Relaxed structures: Ag5Zn8 with Au on 2 of 10 Ag sites and Ga on 3 of 16 Zn sites

The cell and atoms relaxed within their starting symmetry. The learned potential PET-MAD chose the sites of any additives.

The crystal (Ag8Au2Ga3Zn13), relaxed in r2SCAN:
26
Lattice="8.0476 -0.0131 -0.0059 -2.695 7.703 -0.0392 -2.6811 -3.8805 6.6261" pbc="T T T"
Ag 1.923 2.668 0.075
Ag 3.45 4.948 0.11
Zn 4.912 2.643 0.24
Zn -3.196 6.898 1.314
Zn -0.019 3.776 1.671
Ga 3.536 0.932 1.995
Zn 2.17 6.2 2.158
Ag -0.686 6.359 2.241
Ag 6.166 1.288 2.274
Zn 2.659 3.55 2.438
Zn -2.635 4.289 2.395
Ag 0.968 1.391 2.488
Ga -0.721 2.866 4.123
Ga -0.442 -0.046 4.245
Ag 4.519 2.395 4.169
Au -4.366 5.199 4.224
Ag 0.789 5.17 4.23
Zn 2.244 0.093 4.531
Zn 4.952 -0.248 4.643
Zn 0.901 -2.369 4.833
Zn 2.042 2.898 5.104
Zn -1.811 1.555 6.313
Zn -3.582 3.794 6.521
Zn -3.204 -2.335 6.603
Au 3.642 1.058 6.575
Ag -0.248 3.78 6.551
